Relaxed structures: YOI on Bi2Te2S

In the stack, the two sheets are strained by up to about 3% to share a cell.

The stack (Bi24I24O24S12Te24Y24), relaxed in r2SCAN+rVV10:
132
Lattice="12.5623 0 0 -4.595 14.7913 0 0 0 30.8587" pbc="T T F"
Te 1.967 3.681 6.993
Te 6.155 3.681 6.993
Te 10.343 3.681 6.993
Te -0.229 7.378 6.993
Te 3.958 7.379 6.994
Te 8.146 7.379 6.993
Te -2.425 11.076 6.993
Te 1.764 11.076 6.993
Te 5.951 11.077 6.993
Te -0.431 14.774 6.993
Te 3.756 14.774 6.993
Te 7.943 14.775 6.994
Bi 2.064 1.237 8.777
Bi 6.25 1.236 8.778
Bi 10.437 1.235 8.777
Bi -0.132 4.934 8.776
Bi 4.056 4.935 8.778
Bi 8.242 4.933 8.776
Bi -2.327 8.633 8.776
Bi 1.861 8.633 8.777
Bi 6.048 8.632 8.776
Bi -0.335 12.331 8.778
Bi 3.851 12.329 8.778
Bi 8.039 12.33 8.777
S -0.061 2.465 10.529
S 4.124 2.465 10.527
S 8.307 2.47 10.527
S 1.924 6.163 10.525
S 6.111 6.164 10.523
S 10.298 6.164 10.527
S -0.275 9.861 10.524
S 3.912 9.861 10.52
S 8.102 9.866 10.524
S -2.464 13.56 10.528
S 1.715 13.564 10.525
S 5.905 13.569 10.525
Bi 1.987 3.693 12.278
Bi 6.174 3.692 12.276
Bi 10.365 3.693 12.271
Bi -0.205 7.39 12.269
Bi 3.977 7.389 12.27
Bi 8.17 7.389 12.261
Bi -2.402 11.089 12.271
Bi 1.782 11.088 12.275
Bi 5.971 11.09 12.265
Bi -0.413 14.787 12.283
Bi 3.775 14.789 12.276
Bi 7.963 14.789 12.277
Te -2.304 8.636 14.045
Te 6.066 8.653 14.039
Te 2.084 1.247 14.075
Te 10.458 1.248 14.064
Te 6.271 1.254 14.072
Te -0.103 4.943 14.062
Te 4.081 4.956 14.067
Te 8.272 4.953 14.051
Te 1.88 8.65 14.061
Te -0.319 12.341 14.069
Te 3.863 12.347 14.056
Te 8.051 12.334 14.053
I 8.493 0.782 17.867
I -0.263 2.024 17.866
I 3.538 3.244 17.871
I 7.331 4.476 17.889
I -1.427 5.725 17.873
I 2.392 6.941 17.868
I 6.199 8.171 17.904
I -2.567 9.428 17.895
I 1.245 10.647 17.864
I 5.063 11.873 17.881
I -3.7 13.123 17.887
I 0.094 14.346 17.868
Y 2.213 0.786 19.778
Y 6.016 2.018 19.779
Y 9.821 3.251 19.78
Y 1.064 4.482 19.778
Y 4.867 5.715 19.782
Y 8.672 6.949 19.784
Y -0.085 8.182 19.78
Y 3.719 9.414 19.781
Y 7.524 10.648 19.784
Y -1.234 11.881 19.78
Y 2.569 13.113 19.779
Y 6.376 14.346 19.78
O 0.311 0.171 20.847
O 4.115 1.403 20.846
O 7.919 2.633 20.846
O -0.838 3.867 20.845
O 2.965 5.1 20.846
O 6.77 6.331 20.85
O -1.986 7.565 20.848
O 1.817 8.799 20.844
O 5.621 10.031 20.848
O -3.135 11.264 20.85
O 0.669 12.497 20.845
O 4.472 13.729 20.844
O 6.591 0.169 20.88
O 10.396 1.403 20.879
O 1.637 2.635 20.879
O 5.441 3.866 20.882
O 9.247 5.1 20.881
O 0.489 6.332 20.877
O 4.292 7.565 20.882
O 8.098 8.799 20.884
O -0.658 10.031 20.88
O 3.144 11.263 20.879
O 6.949 12.498 20.882
O -1.807 13.729 20.881
Y 8.493 0.786 21.947
Y -0.264 2.019 21.947
Y 3.54 3.251 21.947
Y 7.344 4.483 21.947
Y -1.413 5.716 21.947
Y 2.391 6.949 21.947
Y 6.196 8.181 21.947
Y -2.561 9.414 21.947
Y 1.242 10.647 21.947
Y 5.047 11.88 21.947
Y -3.71 13.113 21.948
Y 0.094 14.345 21.947
I 9.821 3.251 23.85
I -0.085 8.182 23.85
I 3.719 9.414 23.85
I 2.571 13.112 23.85
I 6.374 14.345 23.85
I 2.212 0.787 23.85
I 6.017 2.018 23.85
I 1.063 4.484 23.85
I 4.868 5.716 23.85
I 8.673 6.949 23.85
I 7.523 10.647 23.85
I -1.234 11.88 23.85
